Relaxed structures from a DFT study of interstitial Ni at the Si core of the basal 90° Shockley partial in SiC (P63mc)

They can include metastable forms and reference structures, such as a clean host or a free molecule. Learned potentials proposed many of the starting structures, and made any amorphous part.

The defect in the dipole's cell (C448NiSi448), relaxed in r2SCAN:
897
Lattice="19.5527 -20.1928 -1.5565 17.7566 20.1928 1.5522 0 0 12.3107" pbc="T T T"
Si 8.976 -2.387 -0.185
C 8.892 -5.505 -0.063
C 17.589 -17.964 -0.011
Si 19.378 -17.341 -0.007
C 19.458 -15.448 -0.009
Si 15.94 -14.797 -0.01
Si 21.246 -14.822 -0.011
C 15.97 -12.907 -0.011
C 21.284 -12.92 -0.013
Si 14.205 -12.278 -0.011
Si 19.512 -12.288 -0.012
Si 24.854 -12.308 -0.021
C 14.203 -10.405 -0.013
C 19.519 -10.396 -0.012
C 24.865 -10.396 -0.016
Si 12.428 -9.793 -0.014
Si 17.74 -9.767 -0.011
Si 23.081 -9.757 -0.014
Si 28.435 -9.759 -0.017
C 12.41 -7.919 -0.019
C 17.716 -7.875 -0.011
C 23.069 -7.849 -0.012
C 28.448 -7.83 -0.011
Si 8.884 -7.354 -0.035
Si 14.168 -7.285 -0.012
Si 19.484 -7.242 -0.011
Si 24.85 -7.203 -0.013
Si 30.252 -7.223 -0.008
C 14.126 -5.408 -0.01
C 19.427 -5.352 -0.01
C 24.808 -5.299 -0.011
C 30.298 -5.328 0
Si 10.645 -4.888 -0.02
Si 5.415 -4.812 -0.021
Si 15.869 -4.75 -0.008
Si 21.189 -4.706 -0.011
Si 32.117 -4.703 -0.001
Si 26.594 -4.625 0.014
C 10.654 -3.057 -0.01
C 5.5 -2.926 -0.019
C 15.767 -2.858 -0.001
C 21.064 -2.809 -0.013
C 32.299 -2.8 0.022
Si 13.983 -2.255 0.002
Si 3.801 -2.237 0.011
Si 19.248 -2.197 -0.007
Si 24.562 -2.103 0.018
Si 30.575 -2.109 -0.035
C 13.778 -0.367 0.026
C 19.038 -0.311 -0.003
C 36.028 -0.303 -0.002
C 26.392 -2.7 0.094
C 4.064 -0.344 0.072
Si 5.938 0.245 0.123
Si 11.987 0.229 0.07
Si 27.14 0.538 0.379
Si 9.405 0.205 1.201
C 8.077 -3.028 1.363
Si 25.053 0.539 1.405
C 8.967 2.096 1.412
C 20.24 -17.979 1.535
C 22.123 -15.464 1.53
C 16.808 -15.433 1.528
Si 18.586 -14.808 1.528
Si 23.922 -14.849 1.522
C 13.325 -12.885 1.529
C 18.623 -12.913 1.527
C 23.955 -12.937 1.521
Si 16.856 -12.283 1.527
Si 22.179 -12.294 1.525
C 11.548 -10.413 1.527
C 16.858 -10.4 1.527
C 22.19 -10.394 1.526
C 27.541 -10.407 1.521
Si 9.772 -9.809 1.524
Si 15.082 -9.779 1.527
Si 20.407 -9.763 1.527
Si 25.761 -9.752 1.523
C 9.765 -7.945 1.511
C 15.06 -7.896 1.525
C 20.386 -7.863 1.528
C 25.761 -7.83 1.526
Si 11.529 -7.327 1.526
Si 16.82 -7.259 1.528
Si 22.162 -7.226 1.527
Si 27.549 -7.185 1.529
C 6.262 -5.457 1.516
C 11.508 -5.466 1.528
C 16.766 -5.373 1.53
C 22.108 -5.331 1.528
C 27.554 -5.261 1.54
Si 8.033 -4.878 1.457
Si 13.239 -4.789 1.528
Si 18.518 -4.727 1.53
Si 23.88 -4.675 1.528
Si 29.402 -4.677 1.536
C 2.904 -2.871 1.543
C 13.164 -2.898 1.54
C 18.399 -2.833 1.533
C 23.732 -2.778 1.542
C 29.513 -2.78 1.545
Si 6.379 -2.358 1.526
Si 11.395 -2.311 1.525
Si 16.599 -2.217 1.54
Si 21.905 -2.173 1.537
C 21.667 -0.289 1.533
C 33.389 -0.28 1.512
Si 19.873 0.331 1.541
Si 35.183 0.337 1.531
Si 29.947 0.392 1.528
C 14.375 2.177 1.549
C 19.712 2.223 1.542
Si 5.186 2.799 1.544
Si 10.75 2.758 1.514
Si 16.146 2.822 1.545
Si 21.454 2.87 1.541
Si 31.862 2.892 1.546
C 5.251 4.699 1.535
C 10.687 4.66 1.53
C 16.063 4.712 1.542
C 21.388 4.754 1.546
C 31.921 4.778 1.545
Si 7.058 5.31 1.508
Si 12.467 5.316 1.539
Si 17.833 5.356 1.542
Si 28.423 5.455 1.549
C 7.078 7.232 1.526
C 12.444 7.225 1.54
C 17.797 7.251 1.543
C 23.115 7.287 1.549
C 28.424 7.319 1.543
Si 10.655 7.854 1.537
Si 16.012 7.869 1.543
Si 21.339 7.89 1.545
Si 26.649 7.915 1.549
C 10.66 9.771 1.542
C 16.01 9.763 1.544
C 21.329 9.767 1.543
C 26.644 9.775 1.539
Si 14.233 10.399 1.544
Si 19.559 10.397 1.544
Si 24.868 10.383 1.54
C 14.26 12.305 1.548
C 19.577 12.287 1.545
C 24.868 12.25 1.535
Si 16.048 12.928 1.548
Si 21.352 12.899 1.543
C 21.397 14.781 1.544
Si 33.187 -2.177 1.552
C 11.153 -0.422 1.591
C 1.357 -0.316 1.553
C 16.38 -0.331 1.557
Si 3.162 0.304 1.569
Si 14.561 0.284 1.582
C 3.359 2.196 1.552
C 30.085 2.285 1.559
C 24.899 2.393 1.55
Si 26.654 2.993 1.606
C 26.66 4.847 1.575
Si 23.139 5.41 1.554
C 16.111 14.822 1.552
Si 17.906 15.449 1.551
C 18.029 17.345 1.558
Si 16.286 17.993 1.557
Si 27.679 -2.026 1.711
C 6.75 -0.522 1.758
C 28.162 -0.205 1.758
C 8.281 -0.527 2.472
Si 8.811 -2.358 2.906
Si 8.884 -7.341 3.045
C 8.88 -5.481 3.02
Si 10.619 -4.833 3.049
Si 24.661 -2.114 3.039
C 24.393 -0.233 3.001
C 30.832 -0.25 3.023
Si 22.535 0.363 3.048
Si 7.943 2.721 2.971
C 7.955 4.643 3.026
C 17.581 -17.964 3.068
Si 19.372 -17.341 3.071
C 19.455 -15.448 3.068
Si 15.951 -14.783 3.068
Si 21.243 -14.822 3.066
C 15.977 -12.899 3.068
C 21.283 -12.919 3.064
Si 14.208 -12.28 3.069
Si 19.511 -12.288 3.066
Si 24.856 -12.309 3.057
C 14.205 -10.407 3.067
C 19.519 -10.396 3.067
C 24.867 -10.396 3.062
Si 12.431 -9.798 3.065
Si 17.739 -9.769 3.067
Si 23.084 -9.754 3.064
Si 28.435 -9.759 3.062
C 12.416 -7.929 3.059
C 17.716 -7.876 3.067
C 23.075 -7.842 3.065
C 28.445 -7.828 3.071
Si 14.17 -7.286 3.063
Si 19.484 -7.243 3.067
Si 24.858 -7.196 3.064
Si 30.244 -7.213 3.078
C 14.129 -5.409 3.063
C 19.426 -5.353 3.069
C 24.829 -5.281 3.063
C 30.277 -5.299 3.091
Si 5.416 -4.818 3.065
Si 15.868 -4.748 3.069
Si 21.189 -4.708 3.068
Si 32.105 -4.703 3.078
Si 26.625 -4.621 3.069
C 5.506 -2.94 3.073
C 10.576 -2.938 3.055
C 15.761 -2.855 3.076
C 21.057 -2.816 3.072
C 32.213 -2.805 3.085
C 26.564 -2.682 3.092
Si 3.798 -2.247 3.082
Si 13.973 -2.249 3.084
Si 19.245 -2.199 3.074
Si 30.445 -2.113 3.073
C 13.692 -0.367 3.139
C 3.981 -0.348 3.111
C 19.029 -0.315 3.073
C 36.02 -0.302 3.082
Si 5.772 0.242 3.146
Si 0.519 0.322 3.097
Si 17.233 0.312 3.085
Si 32.579 0.36 3.057
C 6.072 2.133 3.067
C 11.658 2.12 3.085
C 17.061 2.205 3.081
C 22.344 2.25 3.08
C 32.715 2.254 3.08
Si 2.494 2.832 3.094
Si 13.448 2.783 3.089
Si 18.814 2.845 3.079
Si 24.06 2.934 3.102
Si 34.491 2.87 3.079
Si 29.279 3 3.095
C 13.374 4.681 3.08
C 18.735 4.732 3.081
C 24.024 4.804 3.102
C 29.299 4.85 3.084
Si 9.758 5.28 3.064
Si 15.154 5.335 3.082
Si 20.493 5.377 3.083
Si 25.778 5.447 3.109
Si 31.07 5.434 3.083
C 9.758 7.208 3.075
C 15.122 7.237 3.082
C 20.46 7.264 3.083
C 25.767 7.312 3.092
Si 7.979 7.865 3.068
Si 13.334 7.858 3.081
Si 18.681 7.879 3.082
Si 23.992 7.906 3.087
Si 29.309 7.916 3.083
C 13.337 9.762 3.084
C 18.674 9.765 3.082
C 23.984 9.771 3.08
Si 11.559 10.412 3.084
Si 16.901 10.398 3.083
Si 22.212 10.391 3.081
C 11.581 12.328 3.093
C 16.926 12.296 3.086
C 22.22 12.271 3.081
Si 13.378 12.943 3.089
Si 18.706 12.918 3.085
Si 23.993 12.868 3.074
C 13.437 14.841 3.096
C 18.765 14.807 3.089
Si 20.549 15.428 3.086
Si 15.246 15.463 3.095
C 15.382 17.361 3.106
Si 18.929 17.979 3.098
Si 11.816 0.22 3.186
C 27.523 2.389 3.155
Si 27.88 0.587 3.464
Si 8.342 0.214 4.293
C 8.063 -3.008 4.496
Si 29.98 0.539 4.481
C 8.796 2.083 4.502
C 20.237 -17.977 4.608
C 22.122 -15.462 4.604
C 16.806 -15.436 4.608
Si 18.585 -14.81 4.608
Si 23.921 -14.847 4.596
C 13.321 -12.893 4.608
C 18.623 -12.914 4.606
C 23.954 -12.936 4.596
Si 16.856 -12.283 4.607
Si 22.179 -12.293 4.602
C 11.549 -10.413 4.604
C 16.858 -10.4 4.607
C 22.19 -10.392 4.603
C 27.54 -10.407 4.598
Si 9.773 -9.81 4.599
Si 15.082 -9.777 4.605
Si 20.408 -9.761 4.605
Si 25.761 -9.75 4.601
C 9.766 -7.947 4.584
C 15.059 -7.894 4.604
C 20.39 -7.859 4.605
C 25.761 -7.825 4.605
Si 11.527 -7.325 4.589
Si 16.819 -7.258 4.606
Si 22.167 -7.221 4.605
Si 27.548 -7.176 4.61
C 6.262 -5.463 4.598
C 11.506 -5.46 4.582
C 16.765 -5.373 4.608
C 22.12 -5.323 4.605
C 27.538 -5.24 4.622
Si 8.024 -4.869 4.556
Si 13.245 -4.8 4.603
Si 18.517 -4.728 4.607
Si 23.898 -4.666 4.602
Si 29.349 -4.608 4.609
C 2.909 -2.866 4.623
C 13.178 -2.92 4.612
C 18.394 -2.835 4.61
C 23.797 -2.762 4.593
C 29.351 -2.63 4.602
Si 11.414 -2.365 4.625
Si 6.384 -2.298 4.609
Si 16.598 -2.218 4.615
Si 21.932 -2.171 4.599
Si 33.148 -2.178 4.616
C 1.374 -0.316 4.644
C 16.392 -0.332 4.622
C 21.677 -0.291 4.578
C 33.375 -0.284 4.612
Si 14.586 0.287 4.639
Si 19.876 0.329 4.6
Si 35.173 0.337 4.621
Si 25.109 0.392 4.598
C 3.374 2.19 4.636
C 14.391 2.18 4.622
C 19.71 2.222 4.615
C 24.951 2.289 4.632
C 30.143 2.39 4.625
Si 10.681 2.685 4.598
Si 5.206 2.784 4.628
Si 16.153 2.825 4.62
Si 21.452 2.868 4.616
Si 31.895 2.935 4.621
C 10.653 4.62 4.609
C 5.258 4.69 4.615
C 16.067 4.714 4.619
C 21.387 4.753 4.621
C 31.941 4.807 4.621
Si 7.065 5.297 4.587
Si 12.45 5.296 4.616
Si 17.835 5.358 4.619
Si 23.134 5.42 4.628
Si 28.424 5.446 4.633
C 7.081 7.224 4.604
C 12.435 7.214 4.618
C 17.798 7.252 4.621
C 23.112 7.293 4.625
C 28.424 7.314 4.624
Si 10.652 7.854 4.615
Si 16.013 7.869 4.62
Si 21.337 7.892 4.622
Si 26.65 7.914 4.628
C 10.659 9.77 4.62
C 16.011 9.763 4.622
C 21.329 9.768 4.62
C 26.643 9.773 4.617
Si 14.234 10.401 4.622
Si 19.559 10.397 4.621
Si 24.869 10.385 4.618
C 14.262 12.306 4.627
C 19.577 12.286 4.623
C 24.869 12.255 4.612
Si 16.05 12.927 4.626
Si 21.351 12.898 4.621
C 16.114 14.82 4.631
C 21.397 14.779 4.622
Si 17.908 15.45 4.63
C 18.031 17.348 4.64
Si 16.286 17.993 4.64
Si 27.382 -2.058 4.685
C 6.599 -0.402 4.688
Si 3.19 0.299 4.668
Si 26.662 2.979 4.681
C 26.658 4.837 4.652
C 11.022 -0.535 4.835
C 26.888 -0.226 4.803
C 9.482 -0.555 5.513
Si 8.976 -2.387 5.971
C 17.586 -17.965 6.144
Si 19.376 -17.342 6.148
C 19.458 -15.449 6.146
Si 15.939 -14.798 6.146
Si 21.246 -14.823 6.144
C 15.969 -12.907 6.145
C 21.284 -12.92 6.142
Si 14.205 -12.278 6.145
Si 19.512 -12.288 6.143
Si 24.854 -12.307 6.135
C 14.203 -10.405 6.143
C 19.519 -10.396 6.143
C 24.866 -10.395 6.14
Si 12.428 -9.793 6.142
Si 17.74 -9.767 6.144
Si 23.084 -9.753 6.142
Si 28.435 -9.759 6.139
C 12.41 -7.919 6.137
C 17.717 -7.875 6.144
C 23.075 -7.842 6.144
C 28.445 -7.828 6.145
Si 8.884 -7.354 6.121
Si 14.168 -7.285 6.143
Si 19.485 -7.242 6.144
Si 24.858 -7.194 6.145
Si 30.243 -7.208 6.138
C 8.892 -5.505 6.093
C 14.126 -5.408 6.146
C 19.428 -5.352 6.145
C 24.827 -5.28 6.148
C 30.27 -5.29 6.135
Si 10.645 -4.888 6.136
Si 5.416 -4.812 6.135
Si 15.868 -4.75 6.147
Si 21.191 -4.707 6.142
Si 32.095 -4.693 6.145
C 10.654 -3.057 6.146
C 5.501 -2.926 6.137
C 21.062 -2.811 6.134
C 32.181 -2.786 6.142
Si 19.246 -2.198 6.144
Si 30.388 -2.113 6.13
C 19.038 -0.312 6.148
C 24.22 -0.256 6.1
C 30.652 -0.219 6.086
Si 22.474 0.354 6.125
Si 32.509 0.368 6.13
C 11.685 2.121 6.141
Si 7.954 2.724 6.09
C 7.958 4.646 6.125
Si 9.758 5.283 6.144
Si 7.979 7.865 6.146
Si 26.621 -4.615 6.183
C 15.765 -2.859 6.154
C 26.562 -2.681 6.244
Si 13.982 -2.255 6.157
Si 3.803 -2.237 6.167
Si 24.628 -2.111 6.159
C 13.778 -0.367 6.181
C 4.065 -0.344 6.228
C 36.027 -0.304 6.152
Si 11.986 0.229 6.225
Si 0.512 0.324 6.169
Si 17.227 0.311 6.163
C 6.102 2.142 6.184
C 17.058 2.204 6.161
C 22.336 2.249 6.15
C 32.702 2.255 6.159
C 27.509 2.355 6.232
Si 2.49 2.835 6.168
Si 13.46 2.795 6.152
Si 18.814 2.843 6.156
Si 24.056 2.938 6.154
Si 29.267 2.944 6.18
Si 34.486 2.866 6.161
C 13.379 4.688 6.155
C 18.734 4.73 6.158
C 24.021 4.806 6.159
C 29.291 4.817 6.171
Si 15.156 5.338 6.156
Si 20.494 5.376 6.159
Si 25.777 5.445 6.183
Si 31.062 5.422 6.162
C 9.758 7.21 6.152
C 15.123 7.239 6.158
C 20.461 7.263 6.16
C 25.767 7.311 6.169
Si 13.334 7.858 6.156
Si 18.681 7.879 6.16
Si 23.992 7.906 6.163
Si 29.309 7.917 6.161
C 13.336 9.761 6.158
C 18.675 9.764 6.16
C 23.984 9.771 6.157
Si 11.559 10.411 6.159
Si 16.902 10.397 6.161
Si 22.212 10.391 6.159
C 11.582 12.327 6.165
C 16.928 12.294 6.163
C 22.221 12.27 6.158
Si 13.378 12.944 6.166
Si 18.707 12.917 6.163
Si 23.994 12.865 6.153
C 13.432 14.843 6.17
C 18.767 14.807 6.166
Si 20.551 15.43 6.164
Si 15.241 15.463 6.169
C 15.357 17.362 6.173
Si 18.935 17.98 6.178
Si 5.939 0.245 6.278
Si 27.16 0.54 6.535
Si 9.405 0.205 7.356
C 8.077 -3.028 7.519
Si 8.033 -4.878 7.613
Si 25.058 0.541 7.559
C 8.967 2.096 7.568
C 20.239 -17.979 7.689
C 22.123 -15.464 7.684
C 16.808 -15.434 7.684
Si 18.586 -14.809 7.683
Si 23.922 -14.849 7.677
C 13.324 -12.887 7.685
C 18.623 -12.913 7.682
C 23.955 -12.936 7.676
Si 16.856 -12.284 7.682
Si 22.179 -12.294 7.68
C 11.548 -10.414 7.682
C 16.858 -10.4 7.682
C 22.19 -10.393 7.681
C 27.54 -10.407 7.676
Si 9.772 -9.809 7.68
Si 15.082 -9.779 7.682
Si 20.407 -9.762 7.682
Si 25.761 -9.751 7.679
C 9.765 -7.945 7.667
C 15.06 -7.896 7.68
C 20.387 -7.862 7.683
C 25.763 -7.827 7.683
Si 11.529 -7.327 7.681
Si 16.82 -7.259 7.683
Si 22.163 -7.226 7.683
Si 27.552 -7.184 7.69
C 6.262 -5.457 7.672
C 11.508 -5.466 7.684
C 16.766 -5.373 7.685
C 22.108 -5.331 7.683
C 27.558 -5.259 7.701
Si 13.239 -4.789 7.684
Si 18.518 -4.727 7.684
Si 23.88 -4.676 7.682
Si 29.397 -4.661 7.693
C 2.904 -2.871 7.697
C 13.164 -2.898 7.696
C 18.398 -2.834 7.685
C 23.729 -2.781 7.663
C 29.465 -2.762 7.696
Si 6.38 -2.358 7.682
Si 11.394 -2.312 7.681
Si 16.598 -2.217 7.694
Si 21.903 -2.173 7.674
Si 33.159 -2.179 7.675
C 11.153 -0.422 7.746
C 1.358 -0.316 7.707
C 16.38 -0.331 7.711
C 21.665 -0.29 7.675
C 33.377 -0.282 7.658
Si 3.162 0.304 7.724
Si 14.561 0.285 7.737
Si 19.871 0.331 7.689
Si 35.176 0.336 7.681
Si 29.933 0.389 7.686
C 3.359 2.196 7.707
C 14.375 2.177 7.704
C 19.711 2.223 7.694
C 30.083 2.284 7.717
C 24.9 2.394 7.708
Si 5.186 2.799 7.699
Si 10.75 2.758 7.67
Si 16.145 2.822 7.699
Si 21.454 2.87 7.691
Si 31.86 2.89 7.703
C 5.251 4.699 7.69
C 10.686 4.66 7.685
C 16.063 4.712 7.697
C 21.388 4.754 7.698
C 26.66 4.847 7.732
C 31.921 4.776 7.701
Si 7.058 5.31 7.663
Si 12.467 5.316 7.694
Si 17.833 5.356 7.697
Si 23.138 5.411 7.703
Si 28.423 5.455 7.706
C 7.078 7.232 7.681
C 12.443 7.225 7.696
C 17.797 7.251 7.698
C 23.115 7.288 7.701
C 28.424 7.319 7.7
Si 10.654 7.853 7.692
Si 16.012 7.869 7.698
Si 21.339 7.89 7.699
Si 26.649 7.915 7.705
C 10.659 9.769 7.696
C 16.01 9.762 7.699
C 21.33 9.767 7.698
C 26.644 9.775 7.694
Si 14.234 10.399 7.699
Si 19.56 10.396 7.699
Si 24.868 10.383 7.696
C 14.262 12.303 7.701
C 19.578 12.286 7.701
C 24.868 12.25 7.691
Si 16.05 12.926 7.702
Si 21.352 12.899 7.698
C 16.113 14.82 7.704
C 21.398 14.78 7.699
Si 17.907 15.449 7.705
C 18.028 17.345 7.71
Si 16.282 17.993 7.707
Si 27.667 -2.086 7.758
Si 26.656 2.993 7.761
C 6.751 -0.522 7.914
C 28.155 -0.237 7.896
C 8.281 -0.527 8.628
Si 8.812 -2.358 9.061
C 24.355 -0.223 9.147
Si 7.942 2.72 9.127
C 17.584 -17.964 9.223
Si 19.374 -17.341 9.226
C 19.456 -15.448 9.223
Si 15.949 -14.786 9.224
Si 21.244 -14.822 9.221
C 15.975 -12.901 9.223
C 21.283 -12.92 9.219
Si 14.207 -12.281 9.224
Si 19.511 -12.288 9.221
Si 24.856 -12.309 9.212
C 14.205 -10.408 9.222
C 19.518 -10.397 9.221
C 24.867 -10.396 9.217
Si 12.431 -9.798 9.22
Si 17.739 -9.769 9.222
Si 23.084 -9.755 9.22
Si 28.436 -9.76 9.218
C 12.416 -7.929 9.215
C 17.715 -7.876 9.222
C 23.073 -7.844 9.221
C 28.449 -7.833 9.225
Si 8.884 -7.341 9.201
Si 14.171 -7.286 9.218
Si 19.483 -7.243 9.222
Si 24.856 -7.197 9.222
Si 30.25 -7.222 9.221
C 8.88 -5.481 9.176
C 14.129 -5.409 9.219
C 19.424 -5.353 9.223
C 24.822 -5.285 9.222
C 30.295 -5.325 9.219
Si 5.416 -4.818 9.221
Si 10.619 -4.833 9.204
Si 15.868 -4.748 9.224
Si 21.186 -4.708 9.221
Si 32.115 -4.702 9.223
Si 26.615 -4.619 9.23
C 5.505 -2.94 9.228
C 10.576 -2.938 9.211
C 15.763 -2.854 9.231
C 21.056 -2.814 9.217
C 32.256 -2.808 9.21
C 26.472 -2.676 9.158
Si 3.796 -2.247 9.236
Si 13.974 -2.248 9.239
Si 19.244 -2.198 9.224
Si 24.593 -2.11 9.163
Si 30.491 -2.132 9.216
C 19.028 -0.314 9.224
C 30.832 -0.253 9.174
C 36.018 -0.302 9.231
Si 0.517 0.322 9.249
Si 17.232 0.312 9.238
Si 22.514 0.369 9.194
Si 32.576 0.358 9.211
C 6.072 2.133 9.222
C 11.659 2.12 9.241
C 17.06 2.205 9.235
C 22.334 2.255 9.232
C 32.715 2.252 9.235
Si 2.493 2.832 9.248
Si 13.448 2.783 9.244
Si 18.813 2.846 9.232
Si 24.047 2.949 9.249
Si 34.49 2.869 9.234
C 7.955 4.643 9.181
C 13.374 4.681 9.235
C 18.734 4.732 9.235
C 29.298 4.845 9.242
Si 9.758 5.28 9.22
Si 15.154 5.335 9.237
Si 20.493 5.377 9.236
Si 31.069 5.431 9.24
C 9.758 7.208 9.23
C 15.122 7.237 9.237
C 20.461 7.265 9.237
C 25.767 7.312 9.247
Si 7.979 7.865 9.224
Si 13.334 7.858 9.237
Si 18.681 7.879 9.237
Si 23.991 7.906 9.241
Si 29.309 7.915 9.239
C 13.336 9.762 9.238
C 18.674 9.765 9.238
C 23.984 9.771 9.235
Si 11.558 10.413 9.233
Si 16.901 10.398 9.238
Si 22.212 10.391 9.237
C 11.58 12.33 9.233
C 16.926 12.295 9.24
C 22.22 12.271 9.236
Si 13.377 12.945 9.237
Si 18.706 12.917 9.24
Si 23.993 12.868 9.229
C 13.433 14.843 9.235
C 18.765 14.807 9.242
Si 20.549 15.427 9.24
Si 15.241 15.464 9.24
C 15.365 17.363 9.237
Si 18.929 17.979 9.25
C 13.692 -0.367 9.294
C 3.981 -0.349 9.266
Si 5.772 0.242 9.302
Si 11.816 0.22 9.342
C 27.522 2.375 9.307
Si 29.276 2.992 9.254
C 24.019 4.814 9.252
Si 25.776 5.447 9.263
Si 27.863 0.561 9.605
Si 8.342 0.214 10.448
Si 29.971 0.507 10.642
C 9.766 -7.947 10.74
Si 11.528 -7.325 10.745
C 11.507 -5.461 10.737
Si 8.024 -4.869 10.712
C 8.062 -3.008 10.651
C 23.763 -2.761 10.744
C 21.665 -0.287 10.732
Si 25.026 0.449 10.744
C 8.796 2.083 10.658
Si 7.065 5.296 10.743
C 20.238 -17.977 10.764
C 22.122 -15.462 10.759
C 16.808 -15.434 10.763
Si 18.587 -14.809 10.763
Si 23.921 -14.847 10.752
C 13.321 -12.894 10.763
C 18.623 -12.913 10.761
C 23.954 -12.936 10.751
Si 16.856 -12.284 10.762
Si 22.179 -12.295 10.757
C 11.549 -10.414 10.759
C 16.858 -10.4 10.761
C 22.189 -10.394 10.758
C 27.54 -10.409 10.753
Si 9.773 -9.81 10.754
Si 15.082 -9.777 10.76
Si 20.407 -9.762 10.76
Si 25.762 -9.751 10.756
C 15.059 -7.894 10.759
C 20.387 -7.861 10.76
C 25.763 -7.827 10.76
Si 16.819 -7.258 10.761
Si 22.163 -7.224 10.76
Si 27.552 -7.172 10.762
C 6.262 -5.463 10.753
C 16.765 -5.373 10.763
C 22.111 -5.326 10.759
C 27.553 -5.232 10.768
Si 13.246 -4.8 10.758
Si 18.517 -4.727 10.763
Si 23.886 -4.67 10.757
Si 29.428 -4.641 10.765
C 2.906 -2.865 10.777
C 13.179 -2.92 10.767
C 18.398 -2.834 10.765
C 29.738 -2.775 10.757
Si 11.414 -2.365 10.781
Si 6.383 -2.298 10.764
Si 16.601 -2.217 10.77
Si 21.913 -2.169 10.751
Si 33.182 -2.182 10.76
Si 26.946 -1.944 10.759
C 6.598 -0.402 10.843
C 1.372 -0.316 10.798
C 16.394 -0.331 10.777
C 33.384 -0.284 10.763
Si 3.189 0.299 10.823
Si 14.587 0.287 10.794
Si 19.869 0.331 10.755
Si 35.178 0.336 10.773
C 3.373 2.19 10.79
C 14.391 2.18 10.777
C 19.705 2.223 10.77
C 24.921 2.324 10.784
C 30.138 2.37 10.781
Si 10.681 2.685 10.753
Si 5.206 2.784 10.783
Si 16.153 2.825 10.775
Si 21.445 2.872 10.771
Si 31.891 2.927 10.776
Si 26.654 2.973 10.831
C 10.654 4.62 10.765
C 5.258 4.689 10.77
C 16.068 4.714 10.774
C 21.385 4.756 10.776
C 26.655 4.833 10.806
C 31.939 4.801 10.776
Si 12.45 5.296 10.771
Si 17.835 5.358 10.775
Si 23.132 5.423 10.782
Si 28.422 5.443 10.789
C 7.081 7.224 10.759
C 12.436 7.214 10.773
C 17.798 7.252 10.776
C 23.111 7.295 10.78
C 28.424 7.312 10.78
Si 10.653 7.854 10.769
Si 16.014 7.87 10.775
Si 21.336 7.893 10.777
Si 26.65 7.914 10.783
C 10.66 9.77 10.772
C 16.01 9.764 10.776
C 21.328 9.769 10.776
C 26.643 9.773 10.772
Si 14.233 10.402 10.776
Si 19.558 10.397 10.777
Si 24.869 10.384 10.773
C 14.26 12.308 10.778
C 19.576 12.286 10.778
C 24.869 12.254 10.768
Si 16.048 12.928 10.778
Si 21.351 12.898 10.776
C 16.111 14.822 10.78
C 21.396 14.779 10.778
Si 17.906 15.45 10.782
C 18.028 17.348 10.786
Si 16.282 17.993 10.782
C 26.771 -0.138 10.93
C 11.023 -0.535 10.99
C 9.483 -0.555 11.668
Ni 28.361 -2.662 12.065
C 30.696 -0.217 12.248
Si 7.954 2.724 12.245
C 24.192 -0.243 12.259
Si 0.513 0.323 12.325
Si 17.227 0.312 12.32
Si 22.452 0.361 12.287
Si 32.532 0.375 12.287
C 6.102 2.142 12.339
C 11.685 2.121 12.296
C 17.058 2.204 12.317
C 22.326 2.255 12.308
C 32.71 2.258 12.314
Si 2.491 2.835 12.323
Si 13.46 2.795 12.308
Si 18.813 2.843 12.314
Si 29.263 2.938 12.331
Si 34.491 2.869 12.316
Si 24.043 2.951 12.314
C 7.958 4.647 12.28
C 13.379 4.688 12.31
C 18.735 4.73 12.315
C 24.017 4.814 12.318
C 29.289 4.812 12.325
Si 9.759 5.284 12.299
Si 15.157 5.338 12.311
Si 20.494 5.376 12.316
Si 25.776 5.444 12.338
Si 31.061 5.419 12.316
C 9.759 7.211 12.307
C 15.124 7.239 12.313
C 20.461 7.264 12.316
C 25.766 7.31 12.324
Si 7.979 7.865 12.301
Si 13.335 7.858 12.311
Si 18.681 7.879 12.316
Si 23.991 7.905 12.319
Si 29.309 7.917 12.316
C 13.338 9.761 12.313
C 18.674 9.765 12.316
C 23.984 9.771 12.313
Si 11.56 10.409 12.313
Si 16.901 10.398 12.316
Si 22.212 10.391 12.314
C 11.585 12.322 12.317
C 16.925 12.296 12.318
C 22.22 12.27 12.314
Si 13.378 12.943 12.319
Si 18.706 12.918 12.318
Si 23.994 12.865 12.308
C 13.438 14.843 12.322
C 18.764 14.808 12.32
Si 20.549 15.43 12.319
Si 15.245 15.463 12.322
C 15.379 17.36 12.323
Si 18.931 17.98 12.331
C 27.502 2.35 12.385
